Relaxed crystal structures

Ag24(AsO4)(PO4)7 (I23), relaxed in r2SCANh:
{"group": "I23", "cell": {"a": 12.055}, "sites": [["Ag", "24f", 0.0015, 0.1254, 0.254], ["Ag", "24f", 0.0009, 0.374, 0.2493], ["As", "2a", 0, 0, 0], ["P", "6b", 0, 0.5, 0.5], ["P", "8c", 0.2525, 0.2525, 0.2525], ["O", "8c", 0.081, 0.081, 0.081], ["O", "8c", 0.3264, 0.3264, 0.3264], ["O", "24f", 0.0738, 0.4258, 0.426], ["O", "24f", 0.1735, 0.3211, 0.6778]]}

LiAg23(PO4)8 (I-4), relaxed in r2SCANh:
{"group": "I-4", "cell": {"a": 11.886, "c": 12.176}, "sites": [["Li", "2a", 0, 0, 0], ["Ag", "2b", 0, 0, 0.5], ["Ag", "2c", 0, 0.5, 0.25], ["Ag", "2d", 0, 0.5, 0.75], ["Ag", "4e", 0, 0, 0.2647], ["Ag", "4f", 0, 0.5, 0.0101], ["Ag", "8g", 0.1167, 0.2526, 0.3729], ["Ag", "8g", 0.1212, 0.7558, 0.8738], ["Ag", "8g", 0.1301, 0.2519, 0.883], ["Ag", "8g", 0.1296, 0.7478, 0.3775], ["P", "8g", 0.0028, 0.2519, 0.6235], ["P", "8g", 0.0059, 0.7594, 0.125], ["O", "8g", 0.0602, 0.1526, 0.0582], ["O", "8g", 0.0695, 0.8256, 0.6969], ["O", "8g", 0.0709, 0.6801, 0.0468], ["O", "8g", 0.0732, 0.3141, 0.1969], ["O", "8g", 0.0762, 0.1794, 0.5458], ["O", "8g", 0.0759, 0.6739, 0.5523], ["O", "8g", 0.0784, 0.3266, 0.6953], ["O", "8g", 0.0892, 0.8216, 0.2013]]}

Ag23Au(PO4)8 (I-4), relaxed in r2SCANh:
{"group": "I-4", "cell": {"a": 12.041, "c": 12.017}, "sites": [["Ag", "2a", 0, 0, 0], ["Ag", "2b", 0, 0, 0.5], ["Ag", "2c", 0, 0.5, 0.25], ["Ag", "4e", 0, 0, 0.2489], ["Ag", "4f", 0, 0.5, 0.5052], ["Ag", "8g", 0.122, 0.2497, 0.8754], ["Ag", "8g", 0.1228, 0.75, 0.3757], ["Ag", "8g", 0.1272, 0.7488, 0.8759], ["Ag", "8g", 0.1277, 0.2509, 0.3733], ["Au", "2d", 0, 0.5, 0.75], ["P", "8g", 0.0003, 0.2489, 0.625], ["P", "8g", 0.0007, 0.2498, 0.1247], ["O", "8g", 0.0731, 0.6762, 0.1995], ["O", "8g", 0.0737, 0.3222, 0.5495], ["O", "8g", 0.0741, 0.6768, 0.6993], ["O", "8g", 0.0737, 0.8239, 0.0504], ["O", "8g", 0.0749, 0.1752, 0.1985], ["O", "8g", 0.0749, 0.1756, 0.6995], ["O", "8g", 0.0748, 0.3242, 0.0507], ["O", "8g", 0.0748, 0.8256, 0.5521]]}

Ag24(NO4)(PO4)7 (I23), relaxed in r2SCANh:
{"group": "I23", "cell": {"a": 11.983}, "sites": [["Ag", "24f", 0.0021, 0.2511, 0.3751], ["Ag", "24f", 0.0043, 0.2438, 0.1218], ["P", "6b", 0, 0.5, 0.5], ["P", "8c", 0.2549, 0.2549, 0.2549], ["N", "2a", 0, 0, 0], ["O", "8c", 0.1804, 0.1804, 0.1804], ["O", "8c", 0.4336, 0.4336, 0.4336], ["O", "24f", 0.0743, 0.4254, 0.0746], ["O", "24f", 0.1701, 0.3198, 0.8284]]}

Ag23Cu(PO4)8 (I-4), relaxed in r2SCANh:
{"group": "I-4", "cell": {"a": 11.958, "c": 12.049}, "sites": [["Ag", "2a", 0, 0, 0], ["Ag", "2b", 0, 0, 0.5], ["Ag", "2c", 0, 0.5, 0.25], ["Ag", "4e", 0, 0, 0.2477], ["Ag", "4f", 0, 0.5, 0.5048], ["Ag", "8g", 0.1168, 0.2485, 0.1224], ["Ag", "8g", 0.1193, 0.7462, 0.6231], ["Ag", "8g", 0.13, 0.2494, 0.6314], ["Ag", "8g", 0.1321, 0.7508, 0.1287], ["Cu", "2d", 0, 0.5, 0.75], ["P", "8g", 0.0009, 0.2493, 0.3753], ["P", "8g", 0.0059, 0.7445, 0.8736], ["O", "8g", 0.0617, 0.3396, 0.8026], ["O", "8g", 0.0732, 0.1812, 0.9438], ["O", "8g", 0.0734, 0.6746, 0.448], ["O", "8g", 0.0741, 0.3224, 0.2983], ["O", "8g", 0.0747, 0.8263, 0.3024], ["O", "8g", 0.0758, 0.1759, 0.4493], ["O", "8g", 0.0758, 0.821, 0.797], ["O", "8g", 0.0838, 0.6788, 0.9523]]}

Ag23Cu(PO4)8 (I-4), relaxed in HSEsol:
{"group": "I-4", "cell": {"a": 11.866, "c": 11.969}, "sites": [["Ag", "2a", 0, 0, 0], ["Ag", "2b", 0, 0, 0.5], ["Ag", "2c", 0, 0.5, 0.25], ["Ag", "4e", 0, 0, 0.2469], ["Ag", "4f", 0, 0.5, 0.5015], ["Ag", "8g", 0.1178, 0.2485, 0.1228], ["Ag", "8g", 0.1205, 0.7465, 0.6236], ["Ag", "8g", 0.1298, 0.2497, 0.6306], ["Ag", "8g", 0.1305, 0.7506, 0.1282], ["Cu", "2d", 0, 0.5, 0.75], ["P", "8g", 0.0007, 0.2491, 0.375], ["P", "8g", 0.0051, 0.7446, 0.874], ["O", "8g", 0.0632, 0.3398, 0.8031], ["O", "8g", 0.0729, 0.674, 0.4489], ["O", "8g", 0.0738, 0.181, 0.9456], ["O", "8g", 0.0743, 0.3224, 0.2974], ["O", "8g", 0.0747, 0.8221, 0.7968], ["O", "8g", 0.0761, 0.1747, 0.4485], ["O", "8g", 0.0765, 0.8261, 0.3022], ["O", "8g", 0.0844, 0.6785, 0.9522]]}

Ag3PO4 (P-43n), relaxed in HSEsol:
{"group": "P-43n", "cell": {"a": 5.969}, "sites": [["Ag", "6c", 0.25, 0.5, 0], ["P", "2a", 0, 0, 0], ["O", "8e", 0.1492, 0.1492, 0.1492]]}

NaAg23(PO4)8 (I-4), relaxed in r2SCANh:
{"group": "I-4", "cell": {"a": 11.979, "c": 12.104}, "sites": [["Na", "2a", 0, 0, 0], ["Ag", "2b", 0, 0, 0.5], ["Ag", "2c", 0, 0.5, 0.25], ["Ag", "2d", 0, 0.5, 0.75], ["Ag", "4e", 0, 0, 0.265], ["Ag", "4f", 0, 0.5, 0.0043], ["Ag", "8g", 0.1224, 0.2502, 0.3746], ["Ag", "8g", 0.1249, 0.749, 0.3734], ["Ag", "8g", 0.1259, 0.7517, 0.8755], ["Ag", "8g", 0.1272, 0.2516, 0.8767], ["P", "8g", 0.0015, 0.2504, 0.6242], ["P", "8g", 0.0008, 0.7525, 0.1245], ["O", "8g", 0.0711, 0.825, 0.6991], ["O", "8g", 0.0718, 0.171, 0.0518], ["O", "8g", 0.0727, 0.6757, 0.0505], ["O", "8g", 0.0737, 0.3209, 0.1999], ["O", "8g", 0.0752, 0.6768, 0.551], ["O", "8g", 0.0759, 0.1767, 0.5495], ["O", "8g", 0.0759, 0.3257, 0.6969], ["O", "8g", 0.0779, 0.8254, 0.1975]]}

Ag24SbO4(PO4)7 (I23), relaxed in r2SCANh:
{"group": "I23", "cell": {"a": 12.092}, "sites": [["Ag", "24f", 0.0041, 0.2476, 0.6278], ["Ag", "24f", 0.0065, 0.2599, 0.8746], ["Sb", "2a", 0, 0, 0], ["P", "6b", 0, 0.5, 0.5], ["P", "8c", 0.2418, 0.2418, 0.2418], ["O", "8c", 0.1681, 0.1681, 0.1681], ["O", "8c", 0.4103, 0.4103, 0.4103], ["O", "24f", 0.0734, 0.4262, 0.5741], ["O", "24f", 0.1683, 0.3167, 0.3152]]}
